Relaxed point defects in Sr7W4O19 (C2/m)

Each is one defect in a periodic cell, named by the atoms that it adds and removes. Nearby atoms may have rearranged, and its site needn't be the most stable one. Unless it was free, the lattice is the bulk crystal's, which may come from another functional.

Ti in place of one W atom (O57Sr21TiW11, charge -1, atomic moments summing to 0.8 μB), loosely relaxed in r2SCAN:
90
Lattice="-1.4906 0 10.3359 6.8632 -8.3958 0.0035 6.8632 8.3958 0.0035" pbc="T T T"
Sr 6.856 -8.388 0.008
Sr 6.837 -2.751 0.029
Sr 2.76 -2.761 0.933
Sr 9.585 0.007 0.923
Sr 2.683 2.824 0.906
O 9.374 2.804 1.134
O 9.404 -2.853 1.156
O 2.498 0.045 1.178
O 4.99 -4.206 1.348
O 11.831 -1.457 1.335
O 4.957 -1.339 1.306
O 4.8 1.3 1.332
O 11.849 1.43 1.343
O 5.044 4.152 1.368
W 6.085 -5.585 1.882
W 6.098 5.582 1.874
Ti 6.163 -0.084 1.963
O 7.504 -6.928 2.248
O 7.516 -4.259 2.225
O 7.574 -1.355 2.209
O 7.361 1.513 2.174
O 7.585 4.343 2.213
O 7.482 6.997 2.204
W 8.849 -2.795 2.918
W 1.953 0.007 2.949
W 8.802 2.788 2.895
Sr 5.227 -2.721 3.477
Sr 12.084 -0.009 3.495
O 9.814 1.39 3.513
Sr 5.227 2.688 3.498
O 3.021 -4.277 3.569
O 9.904 -1.459 3.592
O 2.98 -1.371 3.577
O 2.992 1.346 3.632
O 3.022 4.228 3.572
O 5.67 -5.603 3.687
O 5.699 5.599 3.681
O 5.72 -0.041 3.75
O 7.617 -2.825 4.433
O 0.712 0 4.441
O 7.604 2.851 4.437
Sr 8.096 -5.568 4.692
Sr 8.07 -0.028 4.698
Sr 8.11 5.559 4.688
Sr 4.116 -5.58 5.643
Sr 4.172 -0.008 5.677
Sr 4.136 5.567 5.653
O 4.619 -2.829 5.893
O 11.499 0.01 5.904
O 4.619 2.833 5.895
O 6.543 -5.597 6.66
O 6.544 -0.008 6.677
O 9.217 1.349 6.745
O 6.558 5.612 6.665
O 9.211 -4.241 6.78
Sr 6.994 -2.779 6.847
O 2.351 -1.446 6.755
O 9.228 -1.363 6.764
O 2.351 1.445 6.762
Sr 6.997 2.781 6.836
O 9.212 4.238 6.774
Sr 0.158 -0.001 6.858
W 3.4 -2.791 7.416
W 10.267 0.002 7.412
W 3.401 2.789 7.418
O 4.713 -6.94 8.107
O 4.717 -4.251 8.108
O 4.724 -1.367 8.095
O 4.739 1.381 8.079
O 4.718 4.272 8.098
O 4.739 6.969 8.104
W 6.135 -5.59 8.473
W 6.161 0.005 8.527
W 6.145 5.602 8.476
O 7.237 -4.216 9.003
O 0.388 -1.431 9.029
O 7.269 -1.379 9.016
O 0.375 1.435 9.006
O 7.292 1.385 8.981
O 7.238 4.219 9.001
O 2.859 -2.825 9.181
O 9.734 -0.001 9.183
O 2.879 2.821 9.192
Sr 9.526 -2.814 9.419
Sr 9.523 2.82 9.424
Sr 2.734 -0.021 9.507
O 5.356 -5.599 10.336
O 5.375 0.045 10.276
Sr 5.421 2.792 10.311
O 5.342 5.599 10.322

Ti in place of one W atom (O57Sr21TiW11, charge +1, atomic moments summing to 0.9 μB), loosely relaxed in r2SCAN:
90
Lattice="-1.4906 0 10.3359 6.8632 -8.3958 0.0035 6.8632 8.3958 0.0035" pbc="T T T"
O 6.864 -5.518 0.022
Sr 2.625 2.951 0.848
Sr 2.8 -2.765 0.902
Sr 9.634 -0.004 0.885
O 9.276 2.719 1.105
O 9.4 -2.844 1.167
O 5.083 -1.497 1.304
O 11.903 -1.442 1.321
O 3.11 0.316 1.302
O 11.915 1.382 1.322
O 4.9 -4.31 1.401
O 4.329 1.09 1.41
O 5.099 4.155 1.495
W 6.158 5.577 1.84
W 6.093 -5.595 1.858
O 0.865 -1.185 1.914
Ti 6.169 -0.166 1.896
O 7.122 1.667 2.148
O 7.693 -6.899 2.17
O 7.69 -1.206 2.209
O 7.721 4.505 2.232
O 7.426 -4.164 2.257
W 8.857 -2.804 2.935
W 8.752 2.751 2.88
W 1.857 0.013 3.075
O 9.675 1.265 3.39
Sr 5.205 -2.779 3.494
Sr 11.991 -0.026 3.486
Sr 5.118 2.569 3.497
O 3.001 4.187 3.534
O 2.938 -1.391 3.569
O 9.911 3.965 3.618
O 5.874 5.844 3.65
O 5.741 -5.764 3.674
O 9.942 -1.53 3.659
O 5.7 -0.064 3.698
O 2.961 1.28 3.811
O 7.609 -2.766 4.427
O 7.543 2.839 4.394
O 0.66 -0.043 4.453
Sr 8.098 -5.545 4.715
Sr 8.051 -0.122 4.707
Sr 8.165 5.457 4.724
Sr 4.142 -5.662 5.644
Sr 4.191 5.52 5.622
Sr 4.167 -0.081 5.685
O 4.616 -2.761 5.9
O 11.492 0.107 5.903
O 4.61 2.91 5.89
O 6.556 -5.692 6.657
O 9.17 -4.286 6.745
O 6.549 -0.107 6.699
O 9.165 1.282 6.703
O 6.589 5.589 6.662
O 2.321 -1.502 6.765
O 9.296 -1.44 6.811
O 2.4 1.396 6.839
Sr 6.992 2.75 6.823
O 9.27 4.169 6.791
Sr 6.99 -2.786 6.872
Sr 0.138 -0.034 6.892
W 3.406 -2.824 7.42
W 10.266 -0.005 7.392
W 3.409 2.809 7.408
O 4.861 1.49 8.019
O 4.593 -6.795 8.131
O 4.863 -4.128 8.071
O 4.627 -1.263 8.142
O 4.632 4.415 8.072
O 4.879 7.109 8.075
W 6.136 -5.593 8.449
W 6.138 0.018 8.517
W 6.161 5.61 8.461
O 7.304 -4.268 8.982
O 7.322 1.333 8.992
O 0.303 1.393 9.04
O 7.2 4.182 8.964
O 0.434 -1.477 9.098
O 7.173 -1.388 9.09
O 2.892 -2.925 9.187
O 9.745 -0.054 9.168
O 2.946 2.795 9.21
Sr 9.536 -2.756 9.372
Sr 2.742 0.022 9.36
Sr 9.481 2.808 9.413
Sr 5.341 -2.802 10.337
Sr 12.142 0.032 10.278
O 5.257 0.181 10.291
Sr 5.404 2.833 10.256
O 5.314 5.575 10.304

Ti in place of one W atom (O57Sr21TiW11, charge +4), loosely relaxed in r2SCAN:
90
Lattice="-1.4906 0 10.3359 6.8632 -8.3958 0.0035 6.8632 8.3958 0.0035" pbc="T T T"
Sr 9.665 0.001 0.832
Sr 2.812 -2.774 0.909
Sr 2.628 2.944 0.898
O 9.312 2.667 1.08
O 9.303 -2.719 1.185
O 5.164 -1.481 1.187
O 11.866 -1.46 1.341
O 11.894 1.377 1.304
O 4.899 -4.309 1.409
O 3.237 0.407 1.446
O 5.08 4.169 1.409
Ti 6.32 -0.189 1.686
W 6.065 -5.616 1.849
W 6.145 5.584 1.834
O 0.789 -1.273 1.941
O 4.486 0.95 1.979
O 7.653 -7.006 2.079
O 7.47 -4.219 2.207
O 7.179 1.639 2.195
O 7.69 4.424 2.189
O 7.584 -1.189 2.483
W 8.803 2.755 2.845
W 8.861 -2.816 2.976
W 1.784 0.013 3.098
O 5.08 0.299 3.205
Sr 5.198 -2.79 3.443
O 9.759 1.301 3.389
O 2.924 -1.38 3.501
Sr 11.974 -0.043 3.487
O 3.02 4.176 3.504
Sr 5.201 2.86 3.562
O 9.915 4.006 3.588
O 5.823 5.691 3.648
O 5.77 -5.752 3.662
O 9.931 -1.553 3.724
O 2.789 1.304 3.893
O 7.602 -2.909 4.438
O 7.599 2.764 4.399
O 0.594 -0.169 4.458
Sr 8.166 5.505 4.706
Sr 8.09 -5.486 4.784
Sr 8.209 -0.028 4.753
Sr 4.158 -5.648 5.635
Sr 4.06 0.007 5.67
Sr 4.19 5.565 5.709
O 4.62 -2.687 5.87
O 11.471 0.109 5.907
O 4.58 2.859 5.928
O 6.517 -0.069 6.562
O 6.564 -5.726 6.683
O 9.262 4.22 6.719
O 6.598 5.558 6.684
Sr 6.986 -2.806 6.85
O 2.342 -1.447 6.813
O 9.251 -1.371 6.759
O 9.202 1.344 6.771
Sr 7.008 2.833 6.825
O 9.201 -4.24 6.869
Sr 0.104 -0.02 6.884
O 2.355 1.429 6.879
W 3.415 -2.819 7.386
W 10.264 0.001 7.411
W 3.393 2.801 7.488
O 4.841 -4.18 8.002
O 4.805 1.398 8.035
O 4.831 7.019 8.034
O 4.727 4.277 8.112
O 4.661 -6.881 8.171
O 4.694 -1.29 8.156
W 6.185 0.018 8.378
W 6.172 -5.624 8.473
W 6.202 5.617 8.489
O 7.317 1.357 8.894
O 7.288 -4.264 9.016
O 7.223 -1.363 8.985
O 7.268 4.228 9.019
O 0.43 -1.438 9.108
O 0.342 1.399 9.099
O 2.918 -2.912 9.158
O 9.756 -0.083 9.187
Sr 2.7 -0.052 9.279
O 2.955 2.715 9.288
Sr 9.517 -2.776 9.394
Sr 9.493 2.812 9.368
Sr 5.369 -2.856 10.242
O 5.336 -5.501 10.33
Sr 12.127 -0.001 10.288
O 5.409 0.185 10.301
Sr 5.461 2.845 10.26
O 5.297 5.585 10.267

Ti in place of one W atom (O57Sr21TiW11, charge +3, atomic moments summing to 0.9 μB), loosely relaxed in r2SCAN:
90
Lattice="-1.4906 0 10.3359 6.8632 -8.3958 0.0035 6.8632 8.3958 0.0035" pbc="T T T"
O 6.893 0.27 0.009
Sr 9.67 -0.029 0.814
Sr 2.802 -2.745 0.878
Sr 2.593 2.957 0.877
O 9.311 2.632 1.076
O 9.306 -2.732 1.185
O 5.158 -1.513 1.193
O 11.876 -1.469 1.35
O 11.908 1.367 1.311
O 4.876 -4.322 1.406
O 3.247 0.415 1.449
O 5.102 4.159 1.408
Ti 6.287 -0.223 1.674
W 6.074 -5.605 1.842
W 6.166 5.583 1.821
O 0.808 -1.258 1.961
O 4.495 0.956 1.979
O 7.674 -6.984 2.103
O 7.437 -4.202 2.232
O 7.187 1.658 2.249
O 7.725 4.416 2.206
O 7.602 -1.176 2.451
W 8.85 2.773 2.835
W 8.843 -2.812 2.969
W 1.79 0.021 3.105
O 5.097 0.315 3.217
O 9.773 1.304 3.393
Sr 5.202 -2.819 3.453
O 2.939 -1.365 3.518
Sr 11.983 -0.045 3.478
O 2.992 4.175 3.511
Sr 5.124 2.882 3.574
O 9.921 4.003 3.64
O 5.844 5.68 3.646
O 5.755 -5.766 3.66
O 9.942 -1.553 3.696
O 2.803 1.309 3.911
O 7.55 2.645 4.337
O 7.599 -2.839 4.449
O 0.602 -0.16 4.469
Sr 8.171 5.526 4.707
Sr 8.071 -5.476 4.767
Sr 8.222 -0.059 4.761
Sr 4.171 -5.671 5.652
Sr 4.07 -0.013 5.679
Sr 4.185 5.571 5.702
O 4.624 -2.665 5.873
O 11.465 0.084 5.892
O 4.588 2.892 5.931
O 6.53 -0.1 6.578
O 6.572 -5.737 6.677
O 9.266 4.212 6.708
O 6.599 5.536 6.671
O 9.185 -4.247 6.85
O 2.33 -1.457 6.802
O 9.26 -1.39 6.786
O 9.195 1.326 6.75
Sr 7.004 2.811 6.824
Sr 6.986 -2.799 6.863
Sr 0.097 -0.019 6.891
O 2.375 1.419 6.88
W 3.417 -2.822 7.382
W 10.272 -0.001 7.412
W 3.405 2.814 7.465
O 4.856 -4.167 8.001
O 4.846 1.435 8.023
O 4.859 7.046 8.038
O 4.638 -6.86 8.144
O 4.678 4.342 8.139
O 4.657 -1.252 8.181
W 6.163 0.024 8.388
W 6.151 -5.622 8.464
W 6.182 5.609 8.471
O 7.333 1.341 8.888
O 7.29 -4.275 9.008
O 7.182 -1.368 9.024
O 7.246 4.209 9.005
O 2.909 -2.937 9.146
O 0.436 -1.451 9.091
O 0.323 1.39 9.092
O 9.763 -0.097 9.186
Sr 2.694 -0.017 9.249
O 2.963 2.698 9.274
Sr 9.53 -2.781 9.381
Sr 9.503 2.806 9.373
Sr 5.368 -2.872 10.237
Sr 5.444 2.869 10.236
O 5.339 -5.514 10.336
Sr 12.13 0.004 10.288
O 5.339 5.602 10.302

Ti in place of one W atom (O114Sr42TiW23, charge -2), relaxed in r2SCAN:
180
Lattice="-13.7263 0 -0.0069 -5.3726 8.3958 -10.3393 -5.3726 -8.3958 -10.3393" pbc="T T T"
Sr -10.751 0 -20.666
Sr -14.972 0 -19.743
O -22.006 0.001 -19.507
Ti -18.47 0 -18.776
O -10.113 -1.452 -18.434
O -16.921 -1.394 -18.416
O -16.92 1.395 -18.416
O -10.114 1.452 -18.434
W -22.52 0 -17.738
Sr -19.211 -2.695 -17.211
Sr -12.41 0 -17.177
Sr -19.21 2.694 -17.211
O -21.488 -1.358 -17.079
O -14.573 -1.447 -17.081
O -21.488 1.358 -17.079
O -14.573 1.448 -17.081
O -11.926 -2.815 -16.992
O -11.926 2.816 -16.992
O -18.796 0.001 -16.94
O -16.853 -2.869 -16.223
O -10.038 0.001 -16.231
O -16.853 2.87 -16.223
Sr -16.441 0 -16.069
Sr -9.52 -2.809 -15.984
Sr -9.52 2.809 -15.984
Sr -13.509 -2.807 -15.035
Sr -20.329 0 -15.032
Sr -13.509 2.808 -15.035
O -19.851 -2.794 -14.762
O -12.995 0 -14.767
O -19.851 2.793 -14.762
O -11.078 -2.794 -14.017
O -17.919 0 -14.003
O -11.078 2.793 -14.017
O -15.26 -4.239 -13.906
O -8.4 -4.154 -13.91
O -15.273 -1.359 -13.91
O -8.403 -1.443 -13.904
O -15.273 1.359 -13.909
O -8.403 1.443 -13.904
O -15.261 4.239 -13.906
O -8.4 4.154 -13.91
Sr -17.461 -2.801 -13.837
Sr -10.625 0 -13.82
Sr -17.461 2.8 -13.837
W -14.215 -5.603 -13.255
W -7.355 -2.797 -13.251
W -14.229 0 -13.264
W -7.356 2.797 -13.251
W -14.215 5.604 -13.255
O -19.761 -4.251 -12.56
O -12.898 -4.144 -12.56
O -12.903 -1.447 -12.563
O -19.761 -1.346 -12.554
O -19.761 1.346 -12.553
O -12.903 1.447 -12.564
O -12.898 4.143 -12.56
O -19.761 4.251 -12.56
W -18.326 -5.597 -12.198
W -11.481 -2.806 -12.2
W -18.334 0 -12.2
W -11.481 2.805 -12.2
W -18.326 5.597 -12.198
O -17.225 -6.968 -11.664
O -10.335 -7.013 -11.698
O -17.234 -4.216 -11.669
O -10.369 -4.171 -11.679
O -17.234 -1.375 -11.663
O -10.375 -1.426 -11.672
O -17.234 1.375 -11.663
O -10.375 1.426 -11.672
O -17.235 4.216 -11.669
O -10.369 4.17 -11.679
O -17.225 6.967 -11.664
O -10.335 7.013 -11.699
O -14.766 -5.569 -11.498
O -7.89 -2.798 -11.483
O -14.761 0 -11.492
O -7.89 2.798 -11.483
O -14.766 5.569 -11.497
Sr -8.106 -5.605 -11.24
Sr -14.949 -2.8 -11.244
Sr -8.111 0 -11.235
Sr -14.949 2.801 -11.245
Sr -8.106 5.605 -11.24
Sr -12.284 -5.658 -10.29
O -5.377 -5.6 -10.33
O -12.252 -2.789 -10.342
Sr -5.375 -2.801 -10.328
Sr -12.246 0 -10.335
O -5.378 0 -10.325
O -12.252 2.789 -10.342
Sr -5.375 2.801 -10.328
O -5.377 5.6 -10.33
Sr -12.284 5.658 -10.29
Sr -16.331 -5.628 -9.409
Sr -9.538 -2.827 -9.412
Sr -16.374 0 -9.423
Sr -9.539 2.827 -9.412
Sr -16.332 5.628 -9.41
O -9.704 -5.561 -9.197
O -16.592 -2.788 -9.182
O -9.72 0 -9.182
O -16.592 2.789 -9.182
O -9.705 5.562 -9.197
O -14.122 -6.987 -9.041
O -7.257 -6.965 -8.997
O -14.132 -4.152 -8.998
O -7.236 -4.214 -9.004
O -14.108 -1.417 -9.001
O -7.249 -1.373 -8.995
O -14.108 1.417 -9
O -7.249 1.374 -8.995
O -14.132 4.153 -8.998
O -7.237 4.215 -9.004
O -14.123 6.988 -9.041
O -7.256 6.966 -8.997
W -6.149 -5.596 -8.464
W -13.011 -2.803 -8.46
W -6.147 0 -8.46
W -13.011 2.804 -8.461
W -6.149 5.597 -8.464
O -4.716 -4.25 -8.108
O -11.592 -4.128 -8.13
O -11.583 -1.441 -8.117
O -4.723 -1.346 -8.104
O -4.723 1.347 -8.104
O -11.583 1.441 -8.117
O -11.592 4.128 -8.13
O -4.716 4.25 -8.107
W -10.283 -5.636 -7.436
W -17.125 -2.803 -7.415
W -10.265 0 -7.415
W -17.125 2.803 -7.415
W -10.283 5.637 -7.436
O -16.079 -4.155 -6.759
O -9.228 -4.239 -6.783
Sr -7.039 -2.808 -6.836
O -16.085 -1.444 -6.754
O -9.216 -1.354 -6.758
Sr -13.863 0 -6.84
O -16.085 1.444 -6.754
O -9.216 1.355 -6.758
Sr -7.039 2.809 -6.836
O -16.079 4.156 -6.759
O -9.228 4.239 -6.783
O -13.41 -2.776 -6.651
O -13.41 2.777 -6.651
O -6.555 0.001 -6.649
O -4.635 -2.8 -5.902
O -11.492 0 -5.905
O -4.635 2.801 -5.901
Sr -10.985 -2.833 -5.666
Sr -10.985 2.832 -5.666
Sr -4.145 0 -5.64
Sr -14.959 -2.816 -4.684
Sr -8.097 0 -4.655
Sr -14.959 2.817 -4.684
O -7.615 -2.823 -4.435
O -14.451 0 -4.423
O -7.615 2.822 -4.435
O -12.551 -2.802 -3.671
O -5.715 0 -3.677
O -12.552 2.802 -3.671
O -9.889 -1.451 -3.594
O -3.009 -1.356 -3.585
O -3.009 1.356 -3.585
O -9.889 1.451 -3.594
Sr -5.25 -2.782 -3.487
Sr -12.052 0 -3.486
Sr -5.25 2.782 -3.487
W -1.969 0 -2.92
O -14.379 -1.452 -2.22
O -7.524 -1.363 -2.231
O -7.524 1.363 -2.231
O -14.38 1.452 -2.22
W -6.087 0 -1.818
O -2.51 0 -1.154
Sr -9.505 0 -0.769
O -6.814 -0.001 -0.036

V in place of one W atom (O57Sr21VW11, charge +1), loosely relaxed in r2SCAN:
90
Lattice="-1.4906 0 10.3359 6.8632 -8.3958 0.0035 6.8632 8.3958 0.0035" pbc="T T T"
Sr 6.833 2.814 0.003
O 6.957 -5.631 0.073
Sr 2.812 2.989 0.814
Sr 2.715 -2.89 0.914
Sr 9.588 0.02 0.913
O 9.33 -2.772 1.144
O 9.372 2.788 1.143
O 4.818 -1.286 1.29
O 4.931 1.395 1.342
O 11.868 1.46 1.271
O 5.008 4.267 1.348
O 4.999 -4.169 1.385
O 11.897 -1.39 1.357
O 1.85 0.743 1.45
W 6.085 -5.541 1.792
W 6.03 0.001 1.84
W 6.145 5.638 1.892
O 7.668 6.806 2.124
O 7.333 -1.493 2.201
O 0.67 1.206 2.25
O 7.527 1.25 2.201
O 7.464 4.144 2.233
O 7.576 -4.37 2.267
W 8.813 -2.781 2.92
W 8.824 2.787 2.908
V 1.954 -0.061 3.251
O 3.025 -4.262 3.546
Sr 5.224 -2.711 3.504
O 9.818 -1.385 3.517
Sr 12.058 0.024 3.493
Sr 5.217 2.805 3.477
O 5.807 -5.817 3.62
O 3.013 -1.362 3.593
O 9.882 1.436 3.564
O 3.041 4.291 3.567
O 5.656 0.005 3.663
O 5.729 5.673 3.694
O 2.92 1.245 3.796
O 7.603 -2.818 4.434
O 7.604 2.74 4.426
O 0.737 -0.204 4.506
Sr 8.126 -5.528 4.691
Sr 8.077 0.041 4.667
Sr 8.127 5.567 4.702
Sr 4.15 -5.605 5.605
Sr 4.163 0.013 5.698
Sr 4.171 5.612 5.667
O 4.649 -2.861 5.913
O 11.498 0.044 5.909
O 4.628 2.784 5.881
O 6.56 -5.614 6.64
O 9.224 -4.229 6.737
O 9.235 -1.345 6.742
O 6.573 -0.005 6.665
O 6.6 5.654 6.686
O 2.392 -1.443 6.812
O 9.232 1.384 6.796
O 2.357 1.45 6.795
Sr 6.99 2.807 6.838
O 9.224 4.227 6.754
Sr 7.03 -2.778 6.851
Sr 0.137 -0.041 6.884
W 3.419 -2.833 7.42
W 10.269 0.005 7.405
W 3.411 2.824 7.393
O 4.764 4.259 8.032
O 4.731 -4.292 8.146
O 4.753 -1.377 8.105
O 4.724 1.331 8.09
O 4.754 6.97 8.096
O 4.741 -6.949 8.154
W 6.174 -5.618 8.436
W 6.159 0.005 8.471
W 6.169 5.599 8.495
O 7.248 -4.221 8.985
O 7.262 -1.355 9.022
O 0.428 1.43 8.979
O 7.243 1.379 9.015
O 7.262 4.216 9.003
O 0.399 -1.432 9.108
O 2.895 -2.851 9.186
O 9.728 -0.022 9.176
O 2.925 2.85 9.172
Sr 2.745 -0.01 9.285
Sr 9.49 2.765 9.342
Sr 9.577 -2.744 9.434
Sr 5.391 -2.767 10.294
O 5.318 -0.017 10.318
Sr 12.164 -0.027 10.302
O 5.319 5.55 10.29

V in place of one W atom (O57Sr21VW11, charge +3), loosely relaxed in r2SCAN:
90
Lattice="-1.4906 0 10.3359 6.8632 -8.3958 0.0035 6.8632 8.3958 0.0035" pbc="T T T"
O 6.914 -5.559 0.064
Sr 2.764 3.031 0.709
Sr 2.765 -3.007 0.836
Sr 9.539 -0.034 0.866
O 9.304 -2.762 1.136
O 9.444 2.703 1.132
O 4.737 -1.254 1.316
O 4.966 1.419 1.301
O 5.02 -4.168 1.432
O 11.921 -1.413 1.361
O 12.125 1.356 1.409
O 4.864 4.226 1.377
W 6.009 -0.015 1.834
W 6.037 5.504 1.794
W 6.144 -5.487 1.854
O 7.767 6.881 2.014
O 7.464 4.158 2.123
O 7.287 -1.495 2.179
O 1.007 1.18 2.179
O 7.523 1.272 2.226
O 7.686 -4.455 2.281
O 2.704 1.11 2.43
W 8.819 -2.75 2.922
W 8.837 2.767 2.878
V 1.602 -0.423 3.12
O 2.99 -4.211 3.449
Sr 5.158 -2.673 3.519
O 9.765 -1.299 3.466
Sr 11.917 0.006 3.505
Sr 5.293 2.807 3.485
O 9.888 1.482 3.624
O 3.082 4.409 3.628
O 5.818 5.655 3.629
O 5.831 -5.725 3.672
O 2.942 -1.275 3.702
O 5.62 0.035 3.653
O 3.022 1.524 3.694
O 7.569 -2.816 4.395
O 0.563 -0.317 4.445
O 7.625 2.821 4.419
Sr 8.113 -5.416 4.74
Sr 8.04 0.065 4.668
Sr 8.131 5.404 4.801
Sr 4.151 -5.587 5.625
Sr 4.127 0.004 5.7
Sr 4.192 5.63 5.653
O 4.59 -2.884 5.902
O 11.483 0.001 5.928
O 4.606 2.739 5.853
O 6.543 -0.009 6.648
O 6.563 -5.659 6.66
O 9.245 -4.198 6.75
O 9.205 -1.352 6.75
O 2.313 1.473 6.731
O 6.597 5.672 6.69
Sr 6.983 -2.76 6.824
O 2.359 -1.45 6.832
O 9.224 1.381 6.791
O 9.199 4.207 6.803
Sr 0.122 -0.023 6.906
Sr 6.97 2.78 6.85
W 3.395 -2.832 7.433
W 10.244 -0.002 7.396
W 3.398 2.809 7.368
O 4.813 4.196 8.009
O 4.76 -6.994 8.146
O 4.704 -4.334 8.122
O 4.761 -1.427 8.085
O 4.661 1.275 8.073
O 4.702 6.909 8.11
W 6.15 -5.614 8.445
W 6.132 -0.012 8.45
W 6.153 5.586 8.473
O 7.234 -4.206 8.938
O 7.251 -1.357 9.005
O 7.197 1.375 8.997
O 7.254 4.223 9.025
O 0.348 -1.441 9.14
O 0.394 1.436 9.1
O 2.926 2.876 9.148
O 2.907 -2.854 9.212
O 9.726 0.006 9.185
Sr 9.51 -2.737 9.29
Sr 2.727 -0.028 9.299
Sr 9.507 2.722 9.313
Sr 12.123 -0.025 10.244
Sr 5.38 -2.769 10.271
O 5.302 -0.036 10.315
Sr 5.353 2.749 10.284
O 5.266 5.522 10.307

V in place of one W atom (O57Sr21VW11, atomic moments summing to 0.8 μB), loosely relaxed in r2SCAN:
90
Lattice="-1.4906 0 10.3359 6.8632 -8.3958 0.0035 6.8632 8.3958 0.0035" pbc="T T T"
Sr 6.852 -2.811 0.004
Sr 2.711 -2.748 0.942
Sr 9.578 0.002 0.908
Sr 2.691 2.741 0.941
O 9.356 -2.797 1.151
O 2.579 -0.032 1.243
O 9.351 2.799 1.15
O 5.013 -4.24 1.348
O 4.961 -1.373 1.326
O 11.84 -1.417 1.321
O 4.931 1.353 1.32
O 11.834 1.422 1.327
O 5.019 4.247 1.352
W 6.116 -5.639 1.874
W 6.076 -0.001 1.862
W 6.123 5.642 1.86
O 7.558 6.989 2.119
O 7.539 -6.947 2.151
O 7.516 -4.247 2.244
O 7.494 -1.341 2.214
O 7.466 1.371 2.211
O 7.529 4.273 2.243
W 8.835 -2.81 2.92
W 8.832 2.812 2.92
V 1.96 -0.012 3.116
Sr 5.234 -2.803 3.48
Sr 12.086 0 3.494
Sr 5.232 2.796 3.476
O 3.028 -4.243 3.575
O 9.872 -1.441 3.564
O 2.974 -1.322 3.595
O 2.975 1.31 3.565
O 9.86 1.437 3.557
O 3.028 4.239 3.571
O 5.705 -5.655 3.686
O 5.674 -0.001 3.673
O 5.724 5.682 3.675
O 7.605 -2.785 4.426
O 0.75 -0.002 4.434
O 7.601 2.798 4.426
Sr 8.109 -5.609 4.677
Sr 8.097 -0.004 4.677
Sr 8.111 5.602 4.686
Sr 4.137 -5.608 5.657
Sr 4.141 -0.002 5.653
Sr 4.141 5.609 5.651
O 4.627 -2.79 5.891
O 11.492 0.002 5.905
O 4.628 2.793 5.888
O 6.557 -5.621 6.664
O 9.216 -4.24 6.747
O 6.552 -0.001 6.658
O 9.212 1.354 6.749
O 6.556 5.622 6.663
Sr 7.011 -2.801 6.836
O 2.353 -1.439 6.763
O 9.216 -1.357 6.754
O 2.355 1.439 6.758
Sr 7.011 2.8 6.837
O 9.216 4.24 6.752
Sr 0.134 0.002 6.86
W 3.4 -2.805 7.404
W 10.253 0.001 7.412
W 3.4 2.806 7.402
O 4.714 -6.944 8.107
O 4.729 -4.245 8.084
O 4.714 -1.342 8.102
O 4.719 1.35 8.099
O 4.725 4.254 8.084
O 4.721 6.954 8.108
W 6.145 -5.6 8.476
W 6.146 0.001 8.468
W 6.147 5.604 8.474
O 7.247 -4.225 8.994
O 0.379 -1.416 9.029
O 7.24 -1.375 9.003
O 0.377 1.418 9.029
O 7.242 1.375 9.003
O 7.245 4.226 8.993
O 2.868 -2.807 9.172
O 9.72 0.001 9.179
O 2.868 2.808 9.17
Sr 9.508 -2.826 9.45
Sr 2.701 -0.003 9.368
Sr 9.512 2.832 9.458
O 5.355 -5.576 10.317
O 5.35 0.005 10.326
Sr 12.164 0.01 10.329
Sr 5.361 2.809 10.334
O 5.356 5.58 10.316

V in place of one W atom (O57Sr21VW11, charge +2, atomic moments summing to 0.9 μB), loosely relaxed in r2SCAN:
90
Lattice="-1.4906 0 10.3359 6.8632 -8.3958 0.0035 6.8632 8.3958 0.0035" pbc="T T T"
O 6.866 -5.521 0.029
O 6.757 0.162 0.017
Sr 2.617 2.938 0.832
Sr 2.754 -2.778 0.878
Sr 9.651 0.03 0.862
O 9.255 2.714 1.105
O 9.382 -2.819 1.185
O 11.905 -1.438 1.32
O 3.11 0.281 1.287
O 11.907 1.401 1.326
O 4.913 -4.277 1.403
O 5.188 -1.423 1.355
O 4.313 1.079 1.379
O 5.075 4.165 1.492
W 6.146 5.578 1.841
W 6.09 -5.586 1.857
O 0.868 -1.21 1.913
V 6.265 -0.197 1.934
O 7.07 1.586 2.083
O 7.687 -6.91 2.181
O 7.703 -1.14 2.212
O 7.701 4.47 2.244
O 7.441 -4.161 2.261
W 8.76 2.76 2.882
W 8.882 -2.848 2.957
W 1.861 -0.002 3.062
O 9.663 1.251 3.362
Sr 5.184 -2.815 3.517
O 2.956 -1.407 3.549
Sr 11.991 -0.025 3.487
Sr 5.113 2.562 3.471
O 5.734 -0.068 3.615
O 9.913 3.945 3.637
O 3.014 4.166 3.562
O 5.87 5.842 3.649
O 5.738 -5.741 3.674
O 9.938 -1.542 3.665
O 2.974 1.263 3.793
O 7.597 -2.726 4.4
O 7.524 2.769 4.358
O 0.678 -0.066 4.453
Sr 8.096 -5.586 4.722
Sr 8.096 -0.112 4.737
Sr 8.16 5.478 4.726
Sr 4.208 5.533 5.64
Sr 4.151 -5.661 5.673
Sr 4.15 -0.067 5.684
O 4.619 -2.727 5.92
O 11.484 0.1 5.904
O 4.615 2.859 5.893
O 6.558 -5.67 6.659
O 9.176 -4.277 6.723
O 6.542 -0.091 6.695
O 9.171 1.296 6.717
O 6.594 5.605 6.662
O 2.328 -1.481 6.78
O 9.277 -1.426 6.805
O 2.385 1.404 6.833
Sr 6.992 2.76 6.816
O 9.257 4.191 6.786
Sr 7.002 -2.786 6.865
Sr 0.13 -0.033 6.895
W 3.397 -2.815 7.433
W 10.263 -0.007 7.401
W 3.4 2.817 7.398
O 4.619 -6.818 8.132
O 4.824 -4.153 8.079
O 4.82 1.453 8.058
O 4.656 4.385 8.055
O 4.845 7.081 8.081
O 4.644 -1.271 8.174
W 6.136 -5.593 8.449
W 6.133 0.023 8.502
W 6.16 5.61 8.459
O 7.279 -4.243 8.985
O 0.318 1.41 9.044
O 7.296 1.35 8.993
O 7.216 4.198 8.971
O 0.411 -1.461 9.097
O 7.178 -1.369 9.093
O 2.89 -2.883 9.205
O 9.742 -0.032 9.175
O 2.93 2.823 9.198
Sr 2.735 0.06 9.338
Sr 9.537 -2.76 9.379
Sr 9.486 2.816 9.4
Sr 5.389 2.842 10.245
Sr 5.371 -2.82 10.314
Sr 12.145 0.033 10.279
O 5.316 5.554 10.308
